Relaxed structures from a DFT study of randomly placed Si atoms on Ta sites in Ta2N (P-3m1); 12.1 per 100 lattice sites, or 18% of the Ta sites

They can include metastable forms, forms that only their symmetry keeps from distorting, and reference structures, such as a clean host or a free molecule. Many lattices were held, and may come from another functional. Learned potentials proposed many of the starting structures, and made any amorphous part.

A periodic cell (66 N, 24 Si and 108 Ta atoms), relaxed in PBEsol with the lattice free:
198
Lattice="6.0542 -5.1229 9.9529 8.9926 10.3907 0.1292 -7.4469 7.8763 9.9801" pbc="T T T"
Ta 4.488 4.341 1.334
Ta 6.049 6.821 1.298
Ta -0.018 1.709 1.397
Ta 7.53 9.452 1.516
Si 5.627 8.669 3.138
Si 9.188 8.581 3.246
Si 1.619 0.732 3.282
Ta 4.47 0.878 3.734
Ta 2.958 3.458 3.71
Ta 6.027 3.61 3.698
Ta -0.02 3.547 3.847
Ta 1.475 6.129 3.779
Ta 4.53 6.242 3.767
Ta 7.522 6.55 3.812
Ta 3.034 8.671 3.789
Ta 7.435 11.132 4.014
N 4.529 2.637 4.939
N 3.04 5.249 4.908
N 6.046 5.315 4.942
N 4.483 13.028 4.889
N -1.588 2.585 5.012
N 8.97 5.35 4.974
N 3.033 10.442 4.988
N 1.465 2.716 5.082
N 0.046 5.262 5.083
N 1.542 7.891 5.057
N 10.577 7.859 5.264
N 5.798 10.429 5.309
N 3.461 -0.195 5.351
N 4.221 7.749 5.432
N 7.504 7.906 5.468
N 8.619 10.289 5.523
Ta 1.486 -0.69 6.156
Ta 2.98 1.754 6.211
Ta 6.038 1.769 6.221
Ta 4.514 4.363 6.223
Ta 7.52 4.415 6.193
Ta -0.03 1.801 6.297
Ta -1.462 4.391 6.273
Ta 1.615 4.468 6.305
Ta 0.075 7.014 6.301
Ta 1.689 9.628 6.305
Ta 5.986 6.885 6.381
Ta 9.08 6.95 6.405
Si 4.809 9.336 6.393
Ta 5.741 12.273 6.364
Ta 12.139 7.105 6.471
Si 7.668 9.283 6.645
Si 4.425 -0.758 6.743
Si 2.859 12.241 6.694
Si 3.17 7.022 6.789
Si -1.377 9.501 6.786
Si 4.702 14.916 6.814
Si 8.93 3.458 8.134
Si 10.537 5.768 8.12
Si 4.47 11.009 8.194
Ta 6.016 -1.712 8.624
Ta 1.509 0.891 8.601
Ta 3.026 3.539 8.628
Ta 3.001 -1.693 8.745
Ta 4.57 0.959 8.682
Ta 7.541 0.994 8.731
Ta -0.003 3.549 8.664
Ta 6.129 3.478 8.728
Ta 1.567 6.086 8.703
Ta 4.659 6.062 8.723
Ta -4.447 6.183 8.666
Ta -1.472 6.159 8.681
Ta -2.933 8.766 8.72
Ta -1.424 11.378 8.708
Ta 0.07 13.928 8.711
Ta 3.095 13.888 8.718
Ta 11.951 3.582 8.795
Ta 7.854 5.89 8.789
Ta 9.098 8.646 8.816
Ta 0.144 8.729 8.754
Ta 3.116 8.711 8.775
Ta 6.076 8.689 8.783
Ta 1.731 11.266 8.809
Ta 7.396 11.252 8.818
Ta 13.389 6.084 8.874
Ta 5.952 13.891 8.881
N 1.491 2.671 9.826
N 6.043 0.033 9.902
N -1.479 2.647 9.921
N 4.515 2.671 9.892
N 3.067 5.24 9.915
N 0.071 5.254 9.933
N 4.558 -2.495 10.032
N 7.483 -2.506 9.971
N 3.054 0.125 9.957
N 9.029 0.126 10.033
N 6.18 5.14 9.99
N -2.923 5.295 9.958
N 1.638 7.836 9.982
N 4.589 7.804 10.033
N 7.555 7.766 10.008
N -4.409 7.911 9.956
N -1.4 7.89 9.99
N -2.925 10.502 10.003
N 0.104 10.468 9.961
N 9.044 10.471 10.027
N -1.46 13.044 9.97
N 1.619 13.008 9.971
N 3.049 15.615 10.003
N 0.035 15.681 10.04
N 14.974 5.275 10.056
N 7.269 2.495 10.243
N 10.545 2.822 10.235
N 10.565 7.891 10.173
N 11.947 5.167 10.333
N 5.711 10.304 10.313
N 4.384 13.06 10.262
N 2.782 10.197 10.377
N 8.908 5.1 10.478
Ta -5.945 7.002 11.112
Ta 0.037 1.847 11.178
Ta 2.941 1.94 11.184
Ta 4.535 4.32 11.24
Ta -1.389 4.401 11.24
Si 10.436 4.485 11.192
Ta 6.053 6.839 11.211
Ta 0.146 6.95 11.2
Ta -4.445 9.64 11.238
Ta 7.527 9.579 11.22
Ta 7.489 -0.765 11.275
Ta 1.577 -0.707 11.268
Ta 4.574 -0.689 11.286
Ta 9.02 1.86 11.285
Ta 3.098 6.917 11.253
Ta -2.909 7.028 11.272
Ta 9.072 7.038 11.346
Ta -1.382 9.622 11.261
Ta 0.121 12.149 11.278
Ta 6.014 12.156 11.309
Ta 1.564 14.689 11.256
Ta 12.039 6.995 11.406
Si 4.247 9.996 11.428
Ta 4.586 14.887 11.389
Si 6.346 2.094 11.707
Si 1.644 9.747 11.712
Si 7.759 4.618 11.783
Si 3.317 12.563 11.779
Si 1.766 4.419 11.865
Si 5.971 8.698 13.049
Si 4.489 1.226 13.169
Si 1.237 0.828 13.303
Ta -1.432 6.157 13.641
Ta 0.145 8.83 13.619
Ta 3.062 -1.491 13.693
Ta 0.144 3.51 13.682
Ta 10.559 6.109 13.703
Ta 1.612 6.222 13.699
Ta -4.512 6.281 13.731
Ta 3.267 8.835 13.701
Ta 9.011 8.752 13.75
Ta 4.608 11.314 13.739
Ta 7.431 11.307 13.748
Ta 1.601 11.537 13.657
Ta 6.027 13.915 13.734
Ta 3.219 3.487 13.814
Ta 6.064 3.654 13.77
Ta 4.649 6.263 13.759
Ta 7.6 6.309 13.753
Ta 3.049 14.128 13.846
N -2.924 5.281 14.827
N -1.368 7.952 14.832
N -1.389 2.697 14.885
N 0.103 5.292 14.911
N 3.096 5.304 14.927
N 1.619 7.926 14.941
N 0.119 10.549 14.908
N 9.155 10.599 14.879
N 1.634 2.675 14.982
N 6.165 5.339 15.025
N 3.067 10.69 15.123
N 2.776 -0.049 15.242
N 4.55 7.873 15.163
N 6.055 10.555 15.159
N 4.423 13.046 15.167
N 7.881 7.767 15.311
N 4.671 3.205 15.382
Ta 3.188 1.808 16.147
Ta 0.119 1.823 16.205
Ta 1.596 4.444 16.249
Ta -1.429 4.469 16.169
Ta -0.006 7.042 16.203
Ta 1.557 9.586 16.226
Ta 7.634 9.675 16.237
Ta 3.016 6.952 16.295
Ta 6.083 7.019 16.295
Ta 4.636 9.585 16.325
Si 3.403 12.025 16.389
Ta 6.136 12.331 16.378
Ta 0.056 3.629 18.647
Ta 1.595 6.285 18.716
Ta 3.055 8.992 18.743
Ta 7.56 11.4 18.712

A periodic cell (66 N, 24 Si and 108 Ta atoms), relaxed in PBEsol with the lattice free:
198
Lattice="10.4573 7.7985 -0.0683 -4.5828 7.8501 10.0232 7.4526 -7.8604 9.9443" pbc="T T T"
N 0.11 0.172 0.103
Ta 9.003 6.978 1.171
Ta 3.128 1.905 1.333
Si 7.645 4.426 1.571
Si 4.199 4.413 1.709
Si 1.527 0.571 2.995
Ta 2.95 -1.638 3.518
Ta 5.876 3.39 3.5
Ta 10.41 6.049 3.527
Ta 8.962 3.417 3.592
Ta 7.4 6.082 3.55
Ta 4.352 6.017 3.682
Ta 9.113 8.6 3.692
Ta 4.29 0.838 3.765
Ta 2.782 3.476 3.908
Ta -0.008 3.565 3.872
N 10.371 2.086 4.49
N 7.405 2.204 4.621
N 5.909 5.088 4.825
N 8.949 5.211 4.753
N 11.969 5.396 4.806
N 4.415 7.796 4.832
N 7.535 7.769 4.853
N 4.332 -2.571 4.95
N 5.866 0.007 5.037
N 4.464 2.633 4.995
N 10.417 7.613 5.04
N 8.874 -0.052 5.103
N -0.101 5.235 5.126
N 2.972 5.213 5.113
N 9.075 10.31 5.103
N 2.884 -0.111 5.181
N 1.285 2.582 5.312
Ta 7.526 4.167 5.894
Si 11.865 6.951 5.882
Ta 5.93 6.918 5.999
Ta 5.873 -3.467 6.17
Ta 5.976 1.695 6.237
Ta 8.944 1.723 6.156
Ta 11.79 1.791 6.158
Ta 13.204 4.352 6.198
Ta 7.408 9.446 6.213
Ta 7.362 -0.904 6.273
Ta 2.963 1.734 6.297
Ta 4.525 4.329 6.348
Ta 8.893 6.791 6.272
Ta 3.037 7.015 6.264
Ta 4.426 -0.929 6.372
Ta -1.667 4.401 6.385
Ta 1.455 4.43 6.392
Si -0.081 2.145 6.592
Si 10.339 4.031 6.741
Si 5.008 8.935 7.456
Si 1.441 0.424 7.938
Si 7.183 5.542 7.907
Si 7.192 -4.499 8.09
Si 8.948 -1.566 8.187
Si -1.315 6.231 8.185
Si 6.994 7.865 8.305
Si 6.832 13.315 8.318
Ta 13.389 0.757 8.604
Ta 16.451 0.843 8.64
Ta 14.949 3.435 8.643
Ta 10.401 6.044 8.629
Ta -0.258 8.691 8.635
Ta 2.71 8.743 8.569
Ta 9.434 8.691 8.611
Ta 7.365 10.823 8.567
Ta 11.568 -1.899 8.701
Ta 2.95 -1.77 8.726
Ta 4.36 0.82 8.695
Ta 10.357 0.849 8.683
Ta 7.416 0.855 8.724
Ta 11.95 3.414 8.68
Ta 4.421 11.418 8.693
Ta 6.147 -1.875 8.805
Ta 2.876 3.537 8.767
Ta 5.891 3.512 8.79
Ta 8.84 3.533 8.776
Ta 1.478 6.075 8.797
Ta 4.716 6.37 8.754
Ta 0.033 3.659 8.861
N -0.543 5.584 9.625
N 13.306 -2.647 9.788
N 1.418 2.439 9.833
N 11.947 5.214 9.836
N 3.158 5.368 9.802
N -0.213 10.509 9.797
N 2.916 10.476 9.798
N 4.405 -2.647 9.928
N 11.878 -0.09 9.884
N 14.887 -0.049 9.922
N 13.43 2.554 9.858
N 1.324 7.906 9.939
N 7.67 7.982 9.916
N 5.878 10.415 9.95
N 8.945 10.432 9.9
N 2.952 -0.092 10.043
N 5.894 -0.03 9.961
N 4.369 2.564 9.975
N 7.396 2.577 10.031
N 10.407 2.635 9.974
N 5.905 -5.239 10.084
N 8.894 0.072 10.093
N 9.01 5.228 10.076
N -1.75 8.032 10.107
N 7.246 13.292 10.056
N 8.958 -5.084 10.232
N 7.513 -2.617 10.157
N 5.796 5.156 10.235
N 10.495 7.664 10.231
N 4.106 12.926 10.188
N 10.596 -2.789 10.33
N 4.927 7.573 10.529
Si -3.089 7.047 11.005
Ta 13.377 -1.042 11.125
Ta 2.822 1.646 11.145
Ta 4.379 9.502 11.067
Ta 1.425 9.756 11.096
Ta 4.402 -0.993 11.25
Ta 10.403 -0.856 11.242
Ta 11.932 1.682 11.181
Ta 14.826 1.671 11.2
Ta 10.659 4.422 11.236
Ta -1.54 4.46 11.184
Ta -0.123 7.03 11.213
Ta 2.887 6.991 11.168
Ta 8.806 6.977 11.239
Ta 7.438 9.664 11.212
Ta 10.437 9.653 11.208
Ta 5.867 12.174 11.242
Ta 5.877 -3.479 11.265
Ta 7.398 -0.821 11.3
Ta 5.885 1.709 11.264
Ta 8.939 1.819 11.326
Ta 4.228 4.259 11.307
Ta 7.447 4.349 11.259
Ta 7.418 -5.96 11.382
Ta 8.9 -3.423 11.407
Si 5.779 6.456 11.575
Si 11.606 7.146 11.566
Si 1.177 4.539 11.701
Si 13.483 4.183 11.757
Si 5.916 8.805 13.118
Si 2.806 8.905 13.115
Si 8.909 -1.453 13.271
Ta 13.334 6.07 13.547
Ta 13.406 0.811 13.595
Ta 4.384 0.927 13.585
Ta 11.885 3.374 13.648
Ta 2.762 3.563 13.644
Ta 5.924 -1.763 13.698
Ta 1.332 0.892 13.722
Ta 7.39 0.916 13.682
Ta 10.4 0.906 13.686
Ta 15.021 3.383 13.659
Ta -0.241 3.528 13.716
Ta 5.822 3.559 13.674
Ta 8.847 3.552 13.651
Ta 10.374 6.099 13.672
Ta 7.308 6.175 13.66
Ta 1.334 6.266 13.735
Ta 4.285 6.3 13.74
Ta 8.751 8.71 13.65
Ta 7.248 11.386 13.687
N 8.943 -0.243 14.78
N 2.917 -0.02 14.841
N 13.447 2.528 14.837
N 11.887 5.147 14.801
N 4.362 -2.59 14.904
N 5.859 -0.002 14.9
N 10.396 2.645 14.919
N 4.293 2.66 14.93
N 7.357 2.669 14.919
N 8.875 5.271 14.947
N 10.32 7.855 14.912
N 8.769 10.442 14.949
N 1.297 2.626 14.956
N 2.885 5.225 14.994
N 5.777 5.272 14.973
N 7.384 7.829 15.039
Ta 2.836 1.638 16.138
Ta 8.936 1.767 16.104
Ta 13.35 4.18 16.116
Ta 4.312 -0.874 16.236
Ta 7.431 -0.824 16.158
Ta 5.859 1.741 16.172
Ta 7.374 4.387 16.187
Ta 10.479 4.368 16.197
Ta 5.907 7.017 16.235
Ta 8.938 6.986 16.241
Ta 10.287 9.566 16.217
Ta 4.361 4.332 16.361
Si 12.342 6.441 17.247
Si 6.148 3.331 18.254
Ta 8.808 3.527 18.561
Ta 10.263 6.077 18.672
Ta 4.265 1.379 18.785

A periodic cell (66 N, 24 Si and 108 Ta atoms), relaxed in PBEsol with the lattice free:
198
Lattice="-6.0544 5.189 10.1065 -10.4972 -7.7566 -5.0076 2.9919 -10.3756 10.0832" pbc="T T T"
Si -9.313 -6.969 -1.963
Ta -10.477 -9.387 -1.299
Ta -4.502 -4.361 -1.281
Ta -11.984 -6.935 -1.233
Ta -7.605 -4.4 -1.244
N -8.941 -10.36 -0.076
N -5.993 -5.19 -0.021
N -4.463 -2.625 0.005
N -7.422 -7.752 0.123
N -11.964 -5.15 0.094
N -10.482 -7.814 0.205
N -8.962 -5.221 0.161
Ta -2.982 -3.674 1.182
Ta -5.969 -3.481 1.221
Ta -1.302 -0.857 1.235
Ta -8.886 -8.712 1.333
Ta -5.785 -8.534 1.311
Ta -10.468 -6.077 1.347
Ta -7.392 -6.044 1.324
Ta -8.993 -3.456 1.413
Si -3.827 -0.35 1.728
Si -11.886 -3.301 1.83
Si -6.978 -10.764 1.967
Si -4.334 -6.189 1.994
Si -5.662 -1.488 2.882
Ta -7.405 -14.654 3.733
Ta -8.877 -12.072 3.665
Ta -10.425 -9.515 3.723
Ta -12.013 -6.93 3.716
Ta -8.941 -6.904 3.719
Ta -1.498 -4.305 3.707
Ta -13.484 -4.237 3.73
Ta -4.58 -4.159 3.687
Ta -5.616 -12.306 3.8
Ta -10.489 -4.271 3.77
Ta -7.489 -4.241 3.797
Ta -3.041 -1.712 3.777
Ta -9.042 -1.648 3.809
Ta -4.394 -9.649 3.892
Ta -5.92 -6.939 3.851
Ta -4.569 0.9 3.872
Ta -7.412 -9.481 3.983
Ta -2.929 -6.948 4.092
N -1.479 -8.315 4.7
N 0.061 -5.16 4.826
N -7.355 -12.963 4.912
N -10.359 -12.876 4.876
N -10.45 -7.814 4.878
N -12.009 -5.201 4.948
N -7.386 -17.917 5.048
N -8.824 -15.623 4.964
N -11.936 -10.398 4.957
N -14.915 -5.242 5.018
N -9.008 -5.211 5.022
N -3.071 -5.109 4.963
N -1.477 -2.583 5.001
N -13.474 -2.494 5.027
N -10.626 -2.528 5.004
N -7.507 -7.758 5.096
N -5.944 -5.175 5.067
N -7.533 -2.574 5.059
N -2.976 0.022 5.109
N -6.034 0.065 5.145
N -5.953 -10.478 5.163
N -8.996 -10.175 5.207
N -4.538 -7.861 5.192
N -4.434 -2.603 5.189
N -9.007 -0.007 5.208
N -3.069 -10.394 5.42
N -6.27 -15.454 5.498
N -4.703 -13.112 5.495
Ta 0.09 -3.474 6.128
Ta -10.533 -6.233 6.23
Ta -14.994 -3.502 6.215
Si -7.6 -16.318 6.309
Ta -7.546 -11.462 6.271
Ta -0.123 -8.679 6.291
Ta -7.502 -6.081 6.276
Ta -12.049 -3.547 6.323
Ta -9.077 -3.498 6.289
Ta -2.931 -3.534 6.329
Ta -6.006 -3.441 6.322
Ta -7.45 -0.907 6.331
Ta -4.506 -0.856 6.345
Ta -2.96 1.808 6.319
Ta -6.071 -8.667 6.429
Ta 1.018 -6.187 6.389
Ta -4.434 -6.038 6.384
Ta -10.517 -0.9 6.386
Ta -1.512 -0.904 6.39
Ta -6.027 1.8 6.377
Ta -4.54 -11.286 6.526
Ta -1.547 -11.241 6.523
Ta -2.968 -8.598 6.453
Ta -13.588 -0.892 6.453
Si -5.869 -13.951 6.642
Si -11.71 -10.395 6.712
Si -9.128 -9.018 6.697
Si -1.533 -6.408 6.91
Si -13.487 -5.737 6.919
Si -8.945 -13.741 7.095
Si -12.41 -7.863 7.108
Si -9.717 -11.598 7.669
Ta -9.049 -6.956 8.622
Ta -1.379 -4.363 8.604
Ta -7.58 -4.339 8.594
Ta -13.509 -9.6 8.694
Ta 1.574 -9.578 8.695
Ta -14.945 -6.879 8.706
Ta -10.626 -4.355 8.662
Ta -2.963 -1.798 8.726
Ta -9.03 -1.689 8.706
Ta -4.456 0.896 8.717
Ta -6.146 -12.181 8.828
Ta -12.083 -12.089 8.762
Ta -7.726 -9.636 8.799
Ta -10.613 -9.446 8.843
Ta -6.031 -6.959 8.792
Ta -4.478 -4.371 8.757
Ta -12.093 -1.717 8.828
Ta -5.976 -1.736 8.757
Ta -7.448 0.862 8.79
Ta -7.496 -14.82 8.883
Ta -3.021 -12.103 8.915
Ta 0.006 -12.145 8.856
Ta -4.609 -9.557 8.853
Ta -1.507 -9.489 8.896
Ta -3.013 -6.95 8.946
Ta 0.11 -6.976 8.886
Ta -13.615 -4.136 8.852
Ta -6.027 3.488 8.873
Ta -10.495 -14.558 9.006
Si -12.114 -7.109 9.296
N -12.077 -5.391 9.711
N -9.033 -5.183 9.937
N -6.109 -5.141 9.853
N -10.496 -2.604 9.868
N -7.531 -2.631 9.856
N -2.954 -0.07 9.908
N -8.966 -0.044 9.919
N -7.622 -7.805 10.024
N -2.847 -5.156 9.984
N -5.943 -0.025 10.025
N -7.555 -13.147 10.134
N -4.555 -12.984 10.111
N -11.996 -10.422 10.134
N -6.132 -10.413 10.067
N -3.034 -10.366 10.127
N -13.512 -7.879 10.112
N -4.496 -7.761 10.101
N -10.573 -7.677 10.07
N -4.488 -2.66 10.064
N -7.524 2.546 10.138
N -10.673 -12.811 10.243
N -0.033 -10.368 10.202
N -1.437 -7.737 10.237
N -9.246 -10.267 10.286
Ta -7.684 -11.354 11.216
Si -10.567 -11.299 11.213
Ta -4.38 -0.865 11.184
Ta -6.04 -8.572 11.264
Ta -7.492 -6.005 11.275
Ta -10.521 -5.886 11.282
Ta -1.203 -5.842 11.252
Ta -6.166 -3.492 11.26
Ta -9.038 -3.265 11.287
Ta -5.947 1.66 11.324
Ta -4.626 -11.235 11.397
Ta -3.04 -8.664 11.371
Ta 0.236 -8.34 11.475
Ta -3.474 -3.91 11.499
Ta -9.102 -8.5 11.563
Si -13.115 -7.923 11.855
Si -7.792 -0.949 11.987
Si -4.865 -6.079 12.09
Si -10.916 -9.672 13.036
Si -7.329 -9.695 13.19
Si -9.05 -6.572 13.314
Si -7.639 -4.149 13.316
Ta -11.959 -11.965 13.787
Ta -3.08 -6.902 13.832
Ta -6.013 -1.746 13.762
Ta -9.059 -11.706 13.859
Ta -4.567 -9.538 13.88
Ta -6.43 -7.12 13.996
Ta -4.675 -4.415 14.062
N -4.562 -2.555 15.109
N -4.613 -7.78 15.151
N -1.553 -7.71 15.176
N -6.155 -5.343 15.237
N -3.08 -5.167 15.205
N -9.091 -10.366 15.42
N -7.654 -7.828 15.474
Ta -3.03 -3.352 16.379
Ta -6.045 -8.702 16.531
Ta -4.583 -6.086 16.494
Ta -1.58 -5.999 16.484
Ta -9.101 -8.675 16.59

A periodic cell (66 N, 24 Si and 108 Ta atoms), relaxed in PBEsol with the lattice free:
198
Lattice="-6.0338 5.2456 10.051 -10.519 -7.8103 -5.0304 3.0162 -10.3852 9.9952" pbc="T T T"
Si -9.331 -7.061 -2.077
Ta -10.463 -9.435 -1.351
Ta -11.933 -6.922 -1.345
Ta -7.621 -4.396 -1.263
Ta -4.508 -4.381 -1.309
N -8.963 -10.431 -0.094
N -6.013 -5.213 -0.075
N -11.98 -5.202 0.02
N -4.475 -2.647 -0.03
N -10.477 -7.831 0.147
N -7.47 -7.728 0.072
N -9.005 -5.201 0.117
Ta -2.979 -3.697 1.149
Ta -5.981 -3.517 1.172
Ta -1.274 -0.864 1.204
Ta -8.902 -8.732 1.291
Ta -5.802 -8.454 1.306
Ta -10.487 -6.098 1.292
Ta -7.435 -6.04 1.271
Ta -8.994 -3.432 1.391
Si -11.784 -3.259 1.688
Si -3.903 -0.543 1.665
Si -6.96 -10.713 1.836
Si -4.311 -6.141 1.948
Si -5.683 -1.569 2.884
Ta -8.882 -12.103 3.597
Ta -13.463 -4.257 3.61
Ta -7.427 -14.703 3.667
Ta -5.614 -12.337 3.721
Ta -10.433 -9.549 3.662
Ta -12.024 -6.959 3.661
Ta -8.956 -6.92 3.671
Ta -10.477 -4.283 3.695
Ta -1.475 -4.305 3.676
Ta -4.573 -4.14 3.657
Ta -4.392 -9.654 3.819
Ta -5.909 -6.93 3.791
Ta -7.488 -4.249 3.751
Ta -9.018 -1.652 3.771
Ta -2.989 -1.711 3.756
Ta -4.516 0.902 3.789
Ta -7.415 -9.494 3.898
Ta -2.9 -6.941 4.028
N -1.462 -8.352 4.642
N -10.345 -12.962 4.83
N -7.344 -12.998 4.829
N -10.455 -7.853 4.817
N -11.993 -5.192 4.846
N 0.105 -5.16 4.781
N -11.951 -10.447 4.885
N -14.931 -5.237 4.859
N -3.05 -5.098 4.913
N -13.46 -2.515 4.928
N -10.613 -2.522 4.919
N -8.859 -15.607 4.984
N -7.507 -7.774 5.023
N -9.019 -5.22 4.973
N -5.944 -5.165 5.016
N -7.53 -2.573 5
N -1.44 -2.576 4.971
N -2.935 0.034 5.037
N -5.936 -10.498 5.063
N -8.992 -10.191 5.128
N -4.518 -7.863 5.106
N -9.024 0.031 5.101
N -5.988 0.042 5.069
N -4.413 -2.582 5.152
N -3.055 -10.421 5.326
N -6.311 -15.56 5.44
N -4.715 -13.149 5.42
Ta -14.938 -3.545 6.133
Ta 0.098 -3.489 6.102
Ta -7.52 -11.469 6.172
Ta -0.085 -8.71 6.238
Ta -10.556 -6.257 6.156
Ta -7.503 -6.082 6.206
Ta -9.08 -3.498 6.233
Ta -7.44 -0.881 6.243
Ta -6.051 -8.679 6.33
Ta -2.943 -8.613 6.347
Ta 1.095 -6.208 6.324
Ta -4.43 -6.036 6.296
Ta -12.031 -3.518 6.258
Ta -2.911 -3.522 6.282
Ta -6.003 -3.425 6.257
Ta -13.605 -0.87 6.33
Ta -10.508 -0.88 6.305
Ta -1.483 -0.889 6.345
Ta -4.483 -0.84 6.306
Ta -5.998 1.802 6.288
Ta -2.945 1.802 6.264
Ta -4.531 -11.317 6.438
Ta -1.533 -11.284 6.419
Si -7.768 -15.895 6.461
Si -5.856 -13.982 6.574
Si -11.725 -10.328 6.629
Si -9.099 -8.961 6.607
Si -12.652 -7.859 6.702
Si -1.491 -6.411 6.818
Si -13.37 -5.624 6.92
Si -9.013 -13.605 7.003
Si -9.624 -11.426 7.58
Ta -13.467 -9.572 8.544
Ta -7.577 -4.338 8.516
Ta -12.005 -12.104 8.607
Ta -9.035 -6.957 8.554
Ta -14.926 -6.866 8.564
Ta -1.359 -4.372 8.569
Ta -10.616 -4.327 8.643
Ta -9.015 -1.662 8.627
Ta -7.695 -9.623 8.708
Ta -4.595 -9.572 8.734
Ta 1.601 -9.574 8.722
Ta -6.021 -6.957 8.691
Ta -4.464 -4.374 8.669
Ta -2.958 -1.796 8.698
Ta -12.095 -1.695 8.744
Ta -5.973 -1.736 8.679
Ta -7.429 0.894 8.703
Ta -4.424 0.887 8.694
Ta -5.999 3.478 8.734
Ta -7.487 -14.753 8.798
Ta -10.487 -14.653 8.8
Ta -6.164 -12.193 8.779
Ta 0.028 -12.158 8.757
Ta -3.013 -12.126 8.797
Ta -1.494 -9.504 8.784
Ta -10.581 -9.442 8.777
Ta -3.005 -6.958 8.827
Ta 0.131 -6.979 8.807
Ta -13.464 -4.219 8.974
Si -12.086 -7.346 9.099
N -12.016 -5.671 9.411
N -6.101 -5.15 9.759
N -7.521 -2.626 9.778
N -10.478 -2.537 9.792
N -8.947 -0.012 9.826
N -7.6 -7.803 9.937
N -9.027 -5.167 9.868
N -2.849 -5.18 9.894
N -5.985 0.002 9.935
N -4.531 -12.989 10
N -11.975 -10.461 9.998
N -6.099 -10.392 9.98
N -3.016 -10.379 10.009
N -13.541 -7.902 10.003
N -4.487 -7.772 9.979
N -10.521 -7.722 10.03
N -4.491 -2.684 9.976
N -2.946 -0.102 9.992
N -10.611 -12.863 10.071
N -0.04 -10.427 10.097
N -1.462 -7.75 10.097
N -7.493 2.594 10.055
N -7.683 -13.13 10.191
N -9.219 -10.266 10.223
Si -10.492 -11.389 11.113
Ta -10.577 -5.886 11.112
Ta -4.588 -0.93 11.148
Ta -7.624 -11.251 11.199
Ta -6.014 -8.565 11.174
Ta -7.497 -6.005 11.18
Ta -1.227 -5.904 11.163
Ta -6.14 -3.52 11.171
Ta -9.022 -3.238 11.193
Ta -5.906 1.729 11.231
Ta -4.586 -11.241 11.284
Ta -3.048 -8.669 11.257
Ta 0.102 -8.545 11.297
Ta -3.421 -3.905 11.398
Ta -9.087 -8.5 11.489
Si -13.098 -7.839 11.741
Si -7.713 -0.902 11.883
Si -4.843 -6.035 11.983
Si -10.953 -9.682 12.89
Si -7.29 -9.623 13.145
Si -9.068 -6.539 13.188
Si -7.62 -4.128 13.21
Ta -11.977 -11.988 13.663
Ta -9.062 -11.727 13.704
Ta -4.483 -9.528 13.75
Ta -3.026 -6.867 13.706
Ta -5.994 -1.703 13.706
Ta -6.368 -7.115 13.868
Ta -4.614 -4.379 13.967
N -13.387 -12.929 14.915
N -4.566 -7.756 15.008
N -1.5 -7.722 15.021
N -4.5 -2.528 14.995
N -6.106 -5.31 15.125
N -3.01 -5.133 15.078
N -9.045 -10.345 15.234
N -7.618 -7.81 15.33
Ta -1.504 -6.001 16.321
Ta -2.963 -3.334 16.273
Ta -9.074 -8.671 16.428
Ta -6.001 -8.688 16.376
Ta -4.525 -6.059 16.366
